Relaxed crystal structures

NaPb2Mg2V3O12 (I41/acd), relaxed in r2SCAN+U:
{"group": "I4_1/acd", "origin": 2, "cell": {"a": 12.795, "c": 12.598}, "sites": [["Na", "8b", 0, 0.25, 0.125], ["Pb", "16e", 0.1214, 0, 0.25], ["Mg", "16c", 0, 0, 0], ["V", "8a", 0, 0.25, 0.375], ["V", "16e", 0.3739, 0, 0.25], ["O", "32g", 0.9564, 0.0453, 0.1535], ["O", "32g", 0.1539, 0.9598, 0.0461], ["O", "32g", 0.0458, 0.1535, 0.9585]]}

Pb3Mg2GeV2O12 (I41/acd), relaxed in r2SCAN+U:
{"group": "I4_1/acd", "origin": 2, "cell": {"a": 12.813, "c": 12.893}, "sites": [["Pb", "8b", 0, 0.25, 0.125], ["Pb", "16e", 0.1213, 0, 0.25], ["Mg", "16c", 0, 0, 0], ["Ge", "8a", 0, 0.25, 0.375], ["V", "16e", 0.3728, 0, 0.25], ["O", "32g", 0.9552, 0.0447, 0.1544], ["O", "32g", 0.1543, 0.9599, 0.0452], ["O", "32g", 0.047, 0.1514, 0.9605]]}

NaPb2Zn2V3O12 (I41/acd), relaxed in r2SCAN+U:
{"group": "I4_1/acd", "origin": 2, "cell": {"a": 12.801, "c": 12.57}, "sites": [["Na", "8b", 0, 0.25, 0.125], ["Pb", "16e", 0.1216, 0, 0.25], ["Zn", "16c", 0, 0, 0], ["V", "8a", 0, 0.25, 0.375], ["V", "16e", 0.3741, 0, 0.25], ["O", "32g", 0.9566, 0.0462, 0.1535], ["O", "32g", 0.1543, 0.9596, 0.0468], ["O", "32g", 0.0459, 0.1534, 0.9586]]}

NaPb2Mn2V3O12 (I41/acd), relaxed in r2SCAN+U:
{"group": "I4_1/acd", "origin": 2, "cell": {"a": 12.916, "c": 12.739}, "sites": [["Na", "8b", 0, 0.25, 0.125], ["Pb", "16e", 0.1212, 0, 0.25], ["Mn", "16c", 0, 0, 0], ["V", "8a", 0, 0.25, 0.375], ["V", "16e", 0.3738, 0, 0.25], ["O", "32g", 0.9558, 0.0478, 0.1559], ["O", "32g", 0.1563, 0.9595, 0.0486], ["O", "32g", 0.0483, 0.1557, 0.9577]]}

Pb3Mn2V2SiO12 (I41/acd), relaxed in r2SCAN+U:
{"group": "I4_1/acd", "origin": 2, "cell": {"a": 12.88, "c": 12.867}, "sites": [["Pb", "8b", 0, 0.25, 0.125], ["Pb", "16e", 0.1191, 0, 0.25], ["Mn", "16c", 0, 0, 0], ["Si", "8a", 0, 0.25, 0.375], ["V", "16e", 0.3705, 0, 0.25], ["O", "32g", 0.9529, 0.0485, 0.1564], ["O", "32g", 0.157, 0.9629, 0.0487], ["O", "32g", 0.0444, 0.1578, 0.9534]]}

NaPb2Mn2V3O12 (I-42d), relaxed in r2SCAN+U:
{"group": "I-42d", "cell": {"a": 12.785, "c": 12.957}, "sites": [["Na", "8d", 0.3749, 0.25, 0.125], ["Pb", "8d", 0.8703, 0.25, 0.125], ["Pb", "8c", 0, 0, 0.2538], ["Mn", "16e", -0.0009, 0.2475, 0.3775], ["V", "4a", 0, 0, 0], ["V", "4b", 0, 0, 0.5], ["V", "8d", 0.1303, 0.25, 0.125], ["V", "8d", 0.6181, 0.25, 0.125], ["O", "16e", 0.9635, 0.2986, 0.5307], ["O", "16e", 0.1559, 0.2029, 0.421], ["O", "16e", 0.0481, 0.4051, 0.3319], ["O", "16e", 0.0457, 0.2018, 0.2182], ["O", "16e", 0.8445, 0.2883, 0.3257], ["O", "16e", 0.9502, 0.0928, 0.4169]]}

NaPb2Mn2V3O12 (C2/c), relaxed in r2SCAN+U:
{"group": "C2/c", "cell": {"a": 12.486, "b": 13.26, "c": 7.1, "beta": 112.17}, "sites": [["Na", "4e", 0, 0.2709, 0.25], ["Pb", "4b", 0, 0.5, 0], ["Pb", "4e", 0, 1.0253, 0.25], ["Mn", "8f", 0.284, 0.6627, 0.3723], ["V", "4e", 0, 0.7248, 0.25], ["V", "8f", 0.2331, 0.8909, 0.1236], ["O", "8f", 0.4586, 0.7026, 0.5345], ["O", "8f", 0.1059, 0.6398, 0.2521], ["O", "8f", 0.3376, 0.6629, 0.1118], ["O", "8f", 0.125, 0.4141, 0.332], ["O", "8f", 0.2282, 0.822, 0.3231], ["O", "8f", 0.3409, 0.5048, 0.3948]]}
